Relaxed structures: F-43m TaRuSb(110) on F-43m InP(110)

1 cell of TaRuSb(110) on 1 of InP(110), with [1-10] along [1-10]; the film is strained by −4.1% and −4.1% in the plane and +4.1% along its normal. The learned potential PET-MAD placed the film on the substrate, for up to three pairs of terminations. DFT then relaxed up to 6 Å on each side of the interface, with the rest of the substrate held and the rest of the film rigid, and the same atoms of each slab alone.

The interface (11 In, 11 P, 11 Ru, 11 Sb and 11 Ta atoms), relaxed in r2SCAN+rVV10:
55
Lattice="4.162 0 0 0 5.886 0 0 0 60.48" pbc="T T F"
P 2.079 4.235 7.233
In 4.16 5.468 7.894
In 2.084 2.93 9.453
P 0.002 1.466 9.553
P 2.082 4.383 11.587
In 0.002 5.865 11.647
P 0 1.472 13.693
In 2.081 2.943 13.693
In 0 0 15.774
P 2.081 4.415 15.774
P 0 1.472 17.855
In 2.081 2.943 17.855
In 0 0 19.936
P 2.081 4.415 19.936
P 0 1.472 22.017
In 2.081 2.943 22.017
P 2.08 4.391 24.137
In 4.161 5.856 24.056
P 4.16 1.527 26.083
In 2.079 3.008 26.32
In 4.16 0.026 28.03
P 2.078 4.255 28.555
Ta 4.158 4.494 30.445
Sb 4.157 1.47 30.51
Ru 2.076 3.054 30.58
Ru 4.157 0.028 32.74
Ta 2.076 1.508 32.734
Sb 2.076 4.394 32.786
Sb 4.157 1.425 34.999
Ru 2.076 2.969 35.009
Ta 4.157 4.443 35.003
Ru 4.158 0.028 37.254
Ta 2.076 1.498 37.257
Sb 2.077 4.371 37.253
Sb 4.158 1.428 39.513
Ru 2.077 2.971 39.514
Ta 4.157 4.441 39.517
Ru 4.158 0.028 41.774
Ta 2.076 1.498 41.777
Sb 2.077 4.371 41.773
Sb 4.158 1.428 44.033
Ru 2.077 2.971 44.034
Ta 4.157 4.441 44.037
Ru 4.158 0.028 46.293
Ta 2.076 1.498 46.297
Sb 2.077 4.371 46.293
Ru 2.075 2.97 48.526
Ta 4.157 4.439 48.521
Sb 4.157 1.427 48.561
Sb 2.074 4.381 50.738
Ru 4.156 0.005 50.787
Ta 2.076 1.493 50.857
Ru 2.075 2.979 52.922
Ta 4.154 4.43 52.92
Sb 4.152 1.334 53.27

The strained slab of F-43m TaRuSb(110) alone (11 Ru, 11 Sb and 11 Ta atoms), relaxed in r2SCAN+rVV10:
33
Lattice="4.162 0 0 0 5.886 0 0 0 38.4" pbc="T T F"
Sb 4.155 1.297 7.63
Ru 2.074 2.979 8.059
Ta 4.155 4.432 8.099
Ta 2.074 1.576 10.13
Ru 4.155 0.066 10.166
Sb 2.074 4.445 10.226
Sb 4.155 1.483 12.421
Ru 2.074 3.029 12.441
Ta 4.155 4.503 12.444
Ru 4.155 0.084 14.685
Ta 2.074 1.553 14.689
Sb 2.074 4.426 14.685
Sb 4.155 1.484 16.945
Ru 2.074 3.027 16.945
Ta 4.155 4.496 16.949
Ru 4.155 0.084 19.205
Ta 2.074 1.553 19.209
Sb 2.074 4.426 19.205
Sb 4.155 1.484 21.464
Ru 2.074 3.027 21.465
Ta 4.155 4.496 21.468
Ru 4.155 0.084 23.725
Ta 2.074 1.553 23.728
Sb 2.074 4.426 23.724
Sb 4.155 1.482 25.992
Ru 2.073 3.025 25.957
Ta 4.155 4.494 25.953
Ru 4.154 0.06 28.219
Sb 2.072 4.436 28.17
Ta 2.073 1.548 28.289
Ru 2.072 3.035 30.354
Ta 4.151 4.485 30.351
Sb 4.15 1.389 30.701
